Relaxed structures: C2/c LuNbO4(110) on P63mc BeO(11-20)

2 cells of LuNbO4(110) on 3 of BeO(11-20), with [1-10] along [1-101]; the film is strained by +2.5% and −0.2% in the plane and −0.7% along its normal. The learned potential PET-MAD placed the film on the substrate, for up to three pairs of terminations. DFT then relaxed up to 6 Å on each side of the interface, with the rest of the substrate held and the rest of the film rigid, and the same atoms of each slab alone.

The interface (72 Be, 16 Lu, 16 Nb and 136 O atoms), relaxed in r2SCAN+rVV10:
240
Lattice="4.3662 4.657 0 -8.7324 4.657 0 0 0 48" pbc="T T F"
O -3.793 3.904 7.09
O 0.573 3.904 7.09
O -5.976 5.413 7.089
O -1.61 5.413 7.089
O 2.756 5.413 7.089
O -3.793 8.561 7.09
Be -0.107 0.61 7.27
Be -6.658 4.052 7.27
Be -2.291 4.052 7.27
Be 2.075 4.052 7.27
Be -4.474 5.266 7.27
Be -0.107 5.266 7.27
Be -2.18 1.57 8.353
O 0.538 1.551 8.385
Be -4.364 3.09 8.353
O -1.646 3.109 8.384
Be 0.002 3.09 8.353
O 2.72 3.109 8.384
Be -6.546 6.227 8.353
O -3.828 6.208 8.385
Be -2.18 6.227 8.353
O 0.538 6.208 8.385
Be -4.364 7.746 8.353
O -1.646 7.766 8.384
O -3.833 3.877 9.743
O 0.533 3.877 9.743
O -6.017 5.438 9.742
O -1.651 5.438 9.742
O 2.715 5.438 9.742
O -3.833 8.534 9.743
Be -0.004 0.772 9.758
Be -6.554 3.886 9.759
Be -2.188 3.886 9.759
Be 2.179 3.886 9.759
Be -4.371 5.429 9.758
Be -0.004 5.429 9.758
Be -2.183 1.552 11.08
O 0.533 1.552 11.08
Be -4.366 3.105 11.08
O -1.65 3.105 11.08
Be 0 3.105 11.08
O 2.716 3.105 11.08
Be -6.549 6.209 11.08
O -3.833 6.209 11.08
Be -2.183 6.209 11.08
O 0.533 6.209 11.08
Be -4.366 7.762 11.08
O -1.65 7.762 11.08
Be 0 0.776 12.424
Be -6.549 3.881 12.424
O -3.833 3.881 12.424
Be -2.183 3.881 12.424
O 0.533 3.881 12.424
Be 2.183 3.881 12.424
O -6.016 5.433 12.424
Be -4.366 5.433 12.424
O -1.65 5.433 12.424
Be 0 5.433 12.424
O 2.716 5.433 12.424
O -3.833 8.538 12.424
Be -2.183 1.552 13.769
O 0.533 1.552 13.769
Be -4.366 3.105 13.769
O -1.65 3.105 13.769
Be 0 3.105 13.769
O 2.716 3.105 13.769
Be -6.549 6.209 13.769
O -3.833 6.209 13.769
Be -2.183 6.209 13.769
O 0.533 6.209 13.769
Be -4.366 7.762 13.769
O -1.65 7.762 13.769
Be 0 0.776 15.113
Be -6.549 3.881 15.113
O -3.833 3.881 15.113
Be -2.183 3.881 15.113
O 0.533 3.881 15.113
Be 2.183 3.881 15.113
O -6.016 5.433 15.113
Be -4.366 5.433 15.113
O -1.65 5.433 15.113
Be 0 5.433 15.113
O 2.716 5.433 15.113
O -3.833 8.538 15.113
Be -2.183 1.552 16.457
O 0.533 1.552 16.457
Be -4.366 3.105 16.457
O -1.65 3.105 16.457
Be 0 3.105 16.457
O 2.716 3.105 16.457
Be -6.549 6.209 16.457
O -3.833 6.209 16.457
Be -2.183 6.209 16.457
O 0.533 6.209 16.457
Be -4.366 7.762 16.457
O -1.65 7.762 16.457
Be 0.001 0.78 17.814
Be -6.556 3.884 17.801
O -3.829 3.892 17.777
Be -2.172 3.884 17.797
O 0.535 3.874 17.809
Be 2.181 3.873 17.811
O -6.021 5.437 17.802
Be -4.373 5.445 17.794
O -1.65 5.433 17.805
Be -0.002 5.421 17.8
O 2.716 5.427 17.802
O -3.836 8.54 17.81
Be -2.176 1.551 19.121
Be -4.371 3.101 19.055
O -1.65 3.104 19.129
O -3.84 6.212 19.138
O 0.533 6.207 19.133
Be -4.371 7.767 19.147
O -1.651 7.762 19.13
O 0.525 1.541 19.16
Be 0.005 3.095 19.175
O 2.716 3.107 19.166
Be -6.567 6.206 19.158
Be -2.184 6.209 19.162
O -3.841 3.878 20.442
Be -6.563 3.882 20.534
Be -2.155 3.915 20.496
O 0.544 3.881 20.517
Be 2.166 3.869 20.532
O -6.035 5.421 20.487
Be -4.4 5.412 20.463
O -1.645 5.445 20.517
Be -0.003 5.367 20.52
O 2.725 5.425 20.527
Be 0.02 0.817 20.594
O -3.837 8.519 20.558
Be -4.562 2.812 21.321
Be -2.284 1.788 21.543
Be -4.428 7.551 21.68
O 0.56 1.64 21.842
O -1.667 3.131 21.763
O -3.874 6.119 21.795
O 0.583 6.264 21.765
O -1.593 7.721 21.765
Be -0.087 3.123 21.946
O 2.766 3.082 21.868
Be -6.607 6.152 21.857
Be -2.261 6.271 21.926
O -6.218 5.27 23.213
O 0.358 4.095 23.288
O -2.143 5.651 23.406
Lu -3.962 4.348 23.521
Lu 2.493 4.043 23.799
O -4.123 7.968 24.099
O -0.657 1.125 24.174
O -2.12 3.447 24.4
Nb -0.629 5.243 24.464
Nb -7.559 5.449 24.5
O -4.655 2.486 24.714
O 1.838 2.476 25.062
O -4.494 5.262 25.312
O 1.519 5.239 25.352
Nb -1.925 2.231 25.758
Nb -3.99 7.03 25.754
O -7.189 4.475 26.088
O -0.727 4.507 26.221
O -2.356 6.619 26.539
O -0.278 1.931 26.648
Lu -5.198 3.567 26.807
Lu 1.219 3.595 26.933
O -5.149 7.974 26.856
O -3.014 3.174 26.975
O -4.358 5.402 27.94
Lu -2.037 4.925 28.025
O 2.197 5.331 27.99
Lu 0.162 0.29 28.066
O 1.635 2.021 28.461
O -0.559 6.673 28.467
O -6.561 4.087 28.741
O -0.012 4.087 28.741
Nb -5.422 6.219 29.237
Nb 1.128 6.219 29.237
O -2.56 3.262 29.542
O -4.743 7.919 29.542
O -0.396 1.288 29.969
O -2.579 5.945 29.969
Nb 0.299 2.98 30.278
Nb -1.884 7.637 30.278
O -5.113 5.115 30.777
O 1.436 5.115 30.777
O -4.576 2.526 31.079
O 1.973 2.526 31.079
O -0.806 3.836 31.508
Lu -3.092 4.268 31.476
Lu 3.457 4.268 31.476
O -2.989 8.493 31.508
O 0.034 1.329 32.607
Lu -6.411 5.546 32.648
Lu 0.138 5.546 32.648
O -2.149 5.986 32.607
O -2.742 2.631 33.05
O -4.925 7.288 33.05
O -4.389 4.701 33.35
O 2.161 4.701 33.35
Nb -1.066 2.176 33.847
Nb -3.249 6.833 33.847
O -6.937 3.876 34.151
O -0.387 3.876 34.151
O 1.777 1.902 34.578
O -0.406 6.559 34.578
Nb -4.078 3.594 34.887
Nb 2.471 3.594 34.887
O -0.758 1.072 35.387
O -2.941 5.729 35.387
O -2.403 3.14 35.689
O -4.586 7.797 35.689
O -5.177 4.499 36.066
O 1.372 4.499 36.066
Lu -7.456 4.863 36.106
Lu -0.907 4.863 36.106
Lu -2.041 1.536 37.256
Lu -4.224 6.193 37.256
O -6.534 6.57 37.285
O 0.016 6.57 37.285
O -0.559 3.23 37.651
O -2.742 7.887 37.651
O -0.049 0.691 38.088
O -2.232 5.348 38.088
Nb 1.041 2.665 38.536
Nb -1.142 7.322 38.536
O -4.73 4.394 38.668
O 1.819 4.394 38.668
O -2.49 2.484 39.339
O -4.673 7.141 39.339
Nb -1.89 4.276 39.691
Nb -4.073 8.933 39.691
O 1.443 1.558 40.026
O -0.74 6.215 40.026
O -6.724 3.755 40.347
O -0.175 3.755 40.347
Lu -5.246 5.364 40.406
Lu 1.303 5.364 40.406
O -3.162 4.745 40.93
O 3.387 4.745 40.93

The strained slab of C2/c LuNbO4(110) alone (16 Lu, 16 Nb and 64 O atoms), relaxed in r2SCAN+rVV10:
96
Lattice="4.3662 4.657 0 -8.7324 4.657 0 0 0 32" pbc="T T F"
O -6.376 5.019 7.207
O 0.173 5.019 7.207
Lu -4.278 4.416 7.707
Lu 2.271 4.416 7.707
O -0.631 1.354 7.773
O -2.814 6.011 7.773
O -2.249 3.559 8.094
O -4.432 8.216 8.094
Nb -7.64 5.508 8.443
Nb -1.091 5.508 8.443
O -4.859 2.655 8.757
O 1.691 2.655 8.757
O -4.81 5.37 9.43
O 1.739 5.37 9.43
Nb -1.846 2.448 9.579
Nb -4.029 7.105 9.579
O -7.298 4.423 10.032
O -0.749 4.423 10.032
O -0.223 1.884 10.433
O -2.406 6.541 10.433
O -3.015 3.215 10.813
Lu -5.307 3.591 10.831
Lu 1.242 3.591 10.831
O -5.198 7.872 10.813
Lu 0.106 0.261 11.976
Lu -2.077 4.918 11.976
O -4.352 5.291 11.992
O 2.197 5.291 11.992
O 1.597 1.987 12.375
O -0.586 6.644 12.375
O -6.593 4.059 12.678
O -0.044 4.059 12.678
Nb -5.454 6.191 13.175
Nb 1.095 6.191 13.175
O -2.592 3.234 13.479
O -4.775 7.891 13.479
O -0.428 1.26 13.906
O -2.611 5.917 13.906
Nb 0.267 2.952 14.215
Nb -1.917 7.609 14.215
O -5.146 5.087 14.715
O 1.404 5.087 14.715
O -4.608 2.498 15.017
O 1.941 2.498 15.017
O -0.838 3.808 15.446
Lu -3.124 4.24 15.413
Lu 3.425 4.24 15.413
O -3.021 8.465 15.446
O 0.002 1.301 16.544
O -2.182 5.958 16.544
Lu -6.443 5.518 16.585
Lu 0.106 5.518 16.585
O -2.774 2.603 16.987
O -4.958 7.26 16.987
O -4.421 4.673 17.288
O 2.128 4.673 17.288
Nb -1.098 2.148 17.784
Nb -3.281 6.805 17.784
O -6.969 3.848 18.089
O -0.42 3.848 18.089
O 1.745 1.874 18.516
O -0.439 6.531 18.516
Nb -4.11 3.566 18.825
Nb 2.439 3.566 18.825
O -0.79 1.044 19.325
O -2.973 5.701 19.325
O -2.436 3.112 19.627
O -4.619 7.769 19.627
O -5.209 4.471 20.003
O 1.34 4.471 20.003
Lu -7.488 4.835 20.044
Lu -0.939 4.835 20.044
Lu -2.073 1.508 21.194
Lu -4.256 6.165 21.194
O -6.566 6.542 21.223
O -0.016 6.542 21.223
O -0.591 3.202 21.589
O -2.774 7.859 21.589
O -0.081 0.663 22.026
O -2.265 5.32 22.026
Nb 1.009 2.637 22.474
Nb -1.174 7.294 22.474
O -4.762 4.367 22.605
O 1.787 4.367 22.605
O -2.522 2.456 23.277
O -4.705 7.113 23.277
Nb -1.922 4.248 23.628
Nb -4.106 8.905 23.628
O 1.41 1.53 23.964
O -0.773 6.187 23.964
O -6.756 3.727 24.285
O -0.207 3.727 24.285
Lu -5.278 5.336 24.344
Lu 1.271 5.336 24.344
O -3.194 4.717 24.868
O 3.355 4.717 24.868
